Relaxed structures from a DFT study of HBr adsorbed on bare Si(100), with buckled dimers (p(2×2))

They can include metastable forms and reference structures, such as a clean host or a free molecule. Learned potentials proposed many of the starting structures, and made any amorphous part.

A slab (BrH17Si56), relaxed in r2SCAN+rVV10 with the first 32 atoms held:
74
Lattice="10.8715 0 0 0 10.8715 0 0 0 26" pbc="T T F"
H 0.814 0.797 5.007
H 6.227 0.815 5
H 1.92 1.904 5.007
H 7.338 1.927 5
H 3.515 3.532 5.007
H 8.969 3.509 5
H 4.622 4.638 5.007
H 10.08 4.62 5
H 6.25 6.233 5.007
H 0.791 6.251 5
H 7.356 7.339 5.007
H 1.903 7.362 5
H 3.533 8.945 5
H 8.951 8.968 5.007
H 4.644 10.056 5
H 10.057 10.074 5.007
Si 0 0 5.929
Si 5.436 0 5.929
Si 2.718 2.718 5.929
Si 8.154 2.718 5.929
Si 0 5.436 5.929
Si 5.436 5.436 5.929
Si 2.718 8.154 5.929
Si 8.154 8.154 5.929
Si 4.077 1.359 7.287
Si 9.513 1.359 7.287
Si 1.359 4.077 7.287
Si 6.795 4.077 7.287
Si 4.077 6.795 7.287
Si 9.513 6.795 7.287
Si 1.359 9.513 7.287
Si 6.795 9.513 7.287
Si 8.14 0.008 8.641
Si 5.479 2.684 8.642
Si 10.83 2.76 8.642
Si 8.17 5.419 8.642
Si 0.039 8.11 8.64
Si 5.392 8.195 8.642
Si 2.724 10.863 8.644
Si 2.718 5.445 8.652
Si 1.342 1.384 9.91
Si 4.108 4.055 9.931
Si 6.767 6.796 9.895
Si 9.527 9.489 9.909
Si 6.813 1.344 10.08
Si 9.499 4.095 10.099
Si 1.374 6.776 10.086
Si 4.052 9.53 10.092
Si 2.703 2.729 11.24
Si 8.139 8.133 11.216
Si 10.865 10.87 11.234
Si 5.447 5.456 11.263
Si 5.409 0.034 11.478
Si 8.159 2.704 11.492
Si 0.028 5.418 11.501
Si 2.697 8.162 11.494
Si 4.111 6.714 12.73
Si 9.537 6.931 12.729
Si 6.822 9.447 12.7
Si 9.672 1.381 12.768
Si 4.072 1.524 12.768
Si 1.42 3.954 12.759
Si 6.645 4.015 12.777
Si 1.209 9.524 12.761
Si 2.014 0.723 13.482
Si 7.573 5.984 13.504
Si 8.888 10.187 13.484
Si 3.249 4.88 13.931
Si 5.917 7.647 13.913
Si 0.459 2.306 14.189
Si 4.967 3.169 14.236
Si 10.423 8.589 14.197
H 5.7 7.924 15.36
Br 2.552 5.636 15.943

A slab (BrH17Si56), relaxed in r2SCAN+rVV10 with the first 32 atoms held:
74
Lattice="10.8715 0 0 0 10.8715 0 0 0 26" pbc="T T F"
H 0.814 0.797 5.007
H 6.227 0.815 5
H 1.92 1.904 5.007
H 7.338 1.927 5
H 3.515 3.532 5.007
H 8.969 3.509 5
H 4.622 4.638 5.007
H 10.08 4.62 5
H 6.25 6.233 5.007
H 0.791 6.251 5
H 7.356 7.339 5.007
H 1.903 7.362 5
H 3.533 8.945 5
H 8.951 8.968 5.007
H 4.644 10.056 5
H 10.057 10.074 5.007
Si 0 0 5.929
Si 5.436 0 5.929
Si 2.718 2.718 5.929
Si 8.154 2.718 5.929
Si 0 5.436 5.929
Si 5.436 5.436 5.929
Si 2.718 8.154 5.929
Si 8.154 8.154 5.929
Si 4.077 1.359 7.287
Si 9.513 1.359 7.287
Si 1.359 4.077 7.287
Si 6.795 4.077 7.287
Si 4.077 6.795 7.287
Si 9.513 6.795 7.287
Si 1.359 9.513 7.287
Si 6.795 9.513 7.287
Si 8.135 0.02 8.637
Si 5.48 2.674 8.636
Si 10.831 2.752 8.646
Si 2.714 5.44 8.648
Si 8.167 5.433 8.648
Si 0.048 8.106 8.637
Si 5.402 8.195 8.646
Si 2.721 10.859 8.648
Si 1.343 1.38 9.928
Si 4.107 4.047 9.908
Si 6.774 6.811 9.929
Si 9.529 9.497 9.876
Si 6.809 1.345 10.095
Si 9.495 4.096 10.086
Si 1.38 6.774 10.094
Si 4.058 9.53 10.086
Si 2.718 2.722 11.246
Si 5.431 5.436 11.247
Si 8.177 8.176 11.229
Si 10.85 10.849 11.229
Si 5.406 0.022 11.492
Si 8.132 2.748 11.492
Si 0.028 5.401 11.492
Si 2.753 8.126 11.492
Si 9.648 1.406 12.736
Si 9.481 6.855 12.718
Si 6.748 9.378 12.736
Si 1.3 9.545 12.718
Si 4.099 1.538 12.791
Si 1.435 3.959 12.755
Si 6.617 4.055 12.79
Si 4.195 6.719 12.755
Si 2.035 0.753 13.481
Si 7.401 6.12 13.48
Si 8.699 10.327 13.519
Si 3.262 4.892 13.926
Si 10.363 8.663 13.937
Si 0.448 2.306 14.163
Si 5.848 7.706 14.163
Si 4.978 3.176 14.282
H 10.604 8.422 15.384
Br 2.501 5.651 15.92

A slab (BrH17Si56), relaxed in r2SCAN+rVV10 with the first 32 atoms held:
74
Lattice="10.8715 0 0 0 10.8715 0 0 0 26" pbc="T T F"
H 0.814 0.797 5.007
H 6.227 0.815 5
H 1.92 1.904 5.007
H 7.338 1.927 5
H 3.515 3.532 5.007
H 8.969 3.509 5
H 4.622 4.638 5.007
H 10.08 4.62 5
H 6.25 6.233 5.007
H 0.791 6.251 5
H 7.356 7.339 5.007
H 1.903 7.362 5
H 3.533 8.945 5
H 8.951 8.968 5.007
H 4.644 10.056 5
H 10.057 10.074 5.007
Si 0 0 5.929
Si 5.436 0 5.929
Si 2.718 2.718 5.929
Si 8.154 2.718 5.929
Si 0 5.436 5.929
Si 5.436 5.436 5.929
Si 2.718 8.154 5.929
Si 8.154 8.154 5.929
Si 4.077 1.359 7.287
Si 9.513 1.359 7.287
Si 1.359 4.077 7.287
Si 6.795 4.077 7.287
Si 4.077 6.795 7.287
Si 9.513 6.795 7.287
Si 1.359 9.513 7.287
Si 6.795 9.513 7.287
Si 8.145 0.006 8.644
Si 5.478 2.673 8.641
Si 10.838 2.76 8.642
Si 8.161 5.423 8.641
Si 2.701 5.452 8.642
Si 0.043 8.113 8.642
Si 5.392 8.192 8.64
Si 2.728 0 8.652
Si 1.339 1.391 9.931
Si 4.079 4.05 9.895
Si 6.773 6.809 9.909
Si 9.54 9.497 9.91
Si 6.812 1.334 10.091
Si 9.498 4.096 10.08
Si 1.378 6.782 10.098
Si 4.058 9.527 10.086
Si 5.416 5.422 11.217
Si 8.153 8.148 11.233
Si 0.012 10.858 11.24
Si 2.741 2.729 11.263
Si 8.188 2.691 11.476
Si 10.859 5.44 11.491
Si 2.7 8.182 11.5
Si 5.443 10.851 11.494
Si 3.994 1.391 12.73
Si 6.729 4.101 12.699
Si 4.213 6.819 12.729
Si 9.68 1.355 12.767
Si 1.298 3.926 12.775
Si 9.534 6.954 12.766
Si 6.807 9.364 12.76
Si 1.236 9.573 12.76
Si 3.266 4.855 13.503
Si 7.469 6.169 13.481
Si 8.878 10.169 13.48
Si 2.162 0.531 13.932
Si 4.928 3.198 13.912
Si 0.452 2.249 14.236
Si 5.873 7.705 14.195
Si 10.459 8.613 14.187
H 5.209 2.982 15.358
Br 2.92 10.71 15.945

A slab (BrH17Si56), relaxed in r2SCAN+rVV10 with the first 32 atoms held:
74
Lattice="10.8715 0 0 0 10.8715 0 0 0 26" pbc="T T F"
H 0.814 0.797 5.007
H 6.227 0.815 5
H 1.92 1.904 5.007
H 7.338 1.927 5
H 3.515 3.532 5.007
H 8.969 3.509 5
H 4.622 4.638 5.007
H 10.08 4.62 5
H 6.25 6.233 5.007
H 0.791 6.251 5
H 7.356 7.339 5.007
H 1.903 7.362 5
H 3.533 8.945 5
H 8.951 8.968 5.007
H 4.644 10.056 5
H 10.057 10.074 5.007
Si 0 0 5.929
Si 5.436 0 5.929
Si 2.718 2.718 5.929
Si 8.154 2.718 5.929
Si 0 5.436 5.929
Si 5.436 5.436 5.929
Si 2.718 8.154 5.929
Si 8.154 8.154 5.929
Si 4.077 1.359 7.287
Si 9.513 1.359 7.287
Si 1.359 4.077 7.287
Si 6.795 4.077 7.287
Si 4.077 6.795 7.287
Si 9.513 6.795 7.287
Si 1.359 9.513 7.287
Si 6.795 9.513 7.287
Si 8.15 0.013 8.648
Si 5.469 2.678 8.646
Si 10.824 2.766 8.636
Si 2.705 5.44 8.648
Si 8.158 5.432 8.648
Si 0.041 8.121 8.646
Si 5.392 8.198 8.636
Si 2.737 10.853 8.637
Si 1.343 1.376 9.876
Si 4.098 4.062 9.928
Si 6.765 6.825 9.907
Si 9.528 9.492 9.928
Si 6.813 1.342 10.085
Si 9.492 4.098 10.094
Si 1.376 6.777 10.085
Si 4.063 9.527 10.095
Si 0.02 0.025 11.229
Si 2.693 2.698 11.229
Si 5.44 5.437 11.246
Si 8.153 8.15 11.246
Si 8.118 2.747 11.491
Si 10.843 5.472 11.491
Si 2.74 8.125 11.492
Si 5.465 10.85 11.492
Si 9.57 1.328 12.718
Si 4.123 1.495 12.736
Si 1.39 4.02 12.718
Si 1.224 9.467 12.736
Si 6.677 4.154 12.754
Si 4.256 6.818 12.791
Si 9.436 6.913 12.754
Si 6.772 9.334 12.791
Si 2.169 0.55 13.517
Si 3.47 4.754 13.481
Si 8.836 10.119 13.48
Si 0.505 2.213 13.936
Si 7.612 5.977 13.926
Si 5.024 3.167 14.161
Si 10.423 8.566 14.161
Si 5.896 7.693 14.283
H 0.265 2.453 15.384
Br 8.376 5.214 15.917

A slab (BrH17Si56), relaxed in r2SCAN+rVV10 with the first 32 atoms held:
74
Lattice="10.8715 0 0 0 10.8715 0 0 0 26" pbc="T T F"
H 0.814 0.797 5.007
H 6.227 0.815 5
H 1.92 1.904 5.007
H 7.338 1.927 5
H 3.515 3.532 5.007
H 8.969 3.509 5
H 4.622 4.638 5.007
H 10.08 4.62 5
H 6.25 6.233 5.007
H 0.791 6.251 5
H 7.356 7.339 5.007
H 1.903 7.362 5
H 3.533 8.945 5
H 8.951 8.968 5.007
H 4.644 10.056 5
H 10.057 10.074 5.007
Si 0 0 5.929
Si 5.436 0 5.929
Si 2.718 2.718 5.929
Si 8.154 2.718 5.929
Si 0 5.436 5.929
Si 5.436 5.436 5.929
Si 2.718 8.154 5.929
Si 8.154 8.154 5.929
Si 4.077 1.359 7.287
Si 9.513 1.359 7.287
Si 1.359 4.077 7.287
Si 6.795 4.077 7.287
Si 4.077 6.795 7.287
Si 9.513 6.795 7.287
Si 1.359 9.513 7.287
Si 6.795 9.513 7.287
Si 8.146 0.014 8.641
Si 5.469 2.676 8.641
Si 10.83 2.763 8.642
Si 8.162 5.431 8.644
Si 0.044 8.116 8.64
Si 5.394 8.196 8.642
Si 2.735 10.856 8.642
Si 2.708 5.436 8.652
Si 1.358 1.388 9.895
Si 4.099 4.048 9.931
Si 6.77 6.813 9.91
Si 9.536 9.5 9.909
Si 6.809 1.342 10.08
Si 9.495 4.103 10.092
Si 1.378 6.781 10.086
Si 4.058 9.527 10.099
Si 0.021 0.016 11.217
Si 5.426 5.453 11.241
Si 8.155 8.163 11.234
Si 2.697 2.711 11.262
Si 8.119 2.746 11.478
Si 10.863 5.458 11.495
Si 2.735 8.127 11.501
Si 5.449 10.868 11.492
Si 9.577 1.334 12.7
Si 1.439 4.045 12.732
Si 1.22 9.487 12.73
Si 4.133 1.509 12.775
Si 6.628 4.081 12.77
Si 4.2 6.736 12.76
Si 9.499 6.945 12.76
Si 6.772 9.355 12.768
Si 2.165 0.581 13.503
Si 7.428 6.14 13.481
Si 8.836 10.14 13.485
Si 0.504 2.24 13.915
Si 3.274 4.906 13.931
Si 4.982 3.186 14.235
Si 5.848 7.697 14.19
Si 10.432 8.603 14.196
H 0.226 2.458 15.362
Br 2.523 5.603 15.945

A slab (BrH17Si56), relaxed in r2SCAN+rVV10 with the first 32 atoms held:
74
Lattice="10.8715 0 0 0 10.8715 0 0 0 26" pbc="T T F"
H 0.814 0.797 5.007
H 6.227 0.815 5
H 1.92 1.904 5.007
H 7.338 1.927 5
H 3.515 3.532 5.007
H 8.969 3.509 5
H 4.622 4.638 5.007
H 10.08 4.62 5
H 6.25 6.233 5.007
H 0.791 6.251 5
H 7.356 7.339 5.007
H 1.903 7.362 5
H 3.533 8.945 5
H 8.951 8.968 5.007
H 4.644 10.056 5
H 10.057 10.074 5.007
Si 0 0 5.929
Si 5.436 0 5.929
Si 2.718 2.718 5.929
Si 8.154 2.718 5.929
Si 0 5.436 5.929
Si 5.436 5.436 5.929
Si 2.718 8.154 5.929
Si 8.154 8.154 5.929
Si 4.077 1.359 7.287
Si 9.513 1.359 7.287
Si 1.359 4.077 7.287
Si 6.795 4.077 7.287
Si 4.077 6.795 7.287
Si 9.513 6.795 7.287
Si 1.359 9.513 7.287
Si 6.795 9.513 7.287
Si 8.136 0.017 8.642
Si 5.477 2.677 8.643
Si 10.827 2.756 8.64
Si 2.709 5.442 8.644
Si 0.041 8.11 8.642
Si 5.402 8.197 8.641
Si 2.725 10.859 8.641
Si 8.163 5.437 8.652
Si 1.336 1.374 9.909
Si 4.102 4.061 9.91
Si 6.773 6.827 9.931
Si 9.514 9.486 9.895
Si 6.812 1.345 10.099
Si 9.493 4.091 10.086
Si 1.376 6.769 10.092
Si 4.061 9.53 10.08
Si 2.716 2.712 11.234
Si 5.445 5.422 11.241
Si 10.851 10.858 11.216
Si 8.175 8.165 11.263
Si 5.421 0.004 11.492
Si 8.134 2.746 11.501
Si 0.006 5.416 11.494
Si 2.751 8.127 11.478
Si 9.648 1.384 12.729
Si 9.429 6.827 12.731
Si 1.292 9.538 12.7
Si 4.096 1.517 12.766
Si 1.369 3.927 12.76
Si 6.668 4.136 12.758
Si 4.241 6.791 12.769
Si 6.734 9.363 12.776
Si 2.033 0.731 13.487
Si 3.439 4.733 13.481
Si 8.701 10.292 13.504
Si 7.595 5.965 13.93
Si 10.363 8.633 13.914
Si 0.436 2.269 14.196
Si 5.02 3.176 14.188
Si 5.886 7.686 14.236
H 10.641 8.417 15.36
Br 8.352 5.267 15.941

A slab (BrH17Si56), relaxed in r2SCAN+rVV10 with the first 32 atoms held:
74
Lattice="10.8715 0 0 0 10.8715 0 0 0 26" pbc="T T F"
H 0.814 0.797 5.007
H 6.227 0.815 5
H 1.92 1.904 5.007
H 7.338 1.927 5
H 3.515 3.532 5.007
H 8.969 3.509 5
H 4.622 4.638 5.007
H 10.08 4.62 5
H 6.25 6.233 5.007
H 0.791 6.251 5
H 7.356 7.339 5.007
H 1.903 7.362 5
H 3.533 8.945 5
H 8.951 8.968 5.007
H 4.644 10.056 5
H 10.057 10.074 5.007
Si 0 0 5.929
Si 5.436 0 5.929
Si 2.718 2.718 5.929
Si 8.154 2.718 5.929
Si 0 5.436 5.929
Si 5.436 5.436 5.929
Si 2.718 8.154 5.929
Si 8.154 8.154 5.929
Si 4.077 1.359 7.287
Si 9.513 1.359 7.287
Si 1.359 4.077 7.287
Si 6.795 4.077 7.287
Si 4.077 6.795 7.287
Si 9.513 6.795 7.287
Si 1.359 9.513 7.287
Si 6.795 9.513 7.287
Si 8.141 0.003 8.648
Si 5.477 2.684 8.646
Si 10.828 2.762 8.636
Si 2.715 5.449 8.648
Si 8.174 5.416 8.637
Si 0.034 8.113 8.647
Si 5.388 8.201 8.636
Si 2.723 10.867 8.648
Si 1.33 1.388 9.907
Si 4.093 4.056 9.928
Si 6.779 6.811 9.876
Si 9.534 9.497 9.929
Si 6.814 1.341 10.086
Si 9.5 4.09 10.095
Si 1.378 6.776 10.086
Si 4.057 9.533 10.094
Si 0.005 0 11.246
Si 2.718 2.713 11.246
Si 5.458 5.459 11.229
Si 8.131 8.132 11.229
Si 5.409 0.035 11.491
Si 8.178 2.688 11.493
Si 0.03 5.412 11.493
Si 2.684 8.181 11.491
Si 6.661 4.03 12.737
Si 4.136 6.762 12.718
Si 9.56 6.928 12.737
Si 6.827 9.454 12.718
Si 9.694 1.381 12.792
Si 4.003 1.476 12.753
Si 1.337 3.896 12.792
Si 1.242 9.587 12.753
Si 3.401 4.682 13.481
Si 7.608 5.982 13.521
Si 8.908 10.189 13.481
Si 2.18 0.539 13.924
Si 5.944 7.646 13.935
Si 4.989 3.129 14.162
Si 10.461 8.601 14.162
Si 0.463 2.255 14.286
H 5.702 7.888 15.382
Br 2.95 10.64 15.91
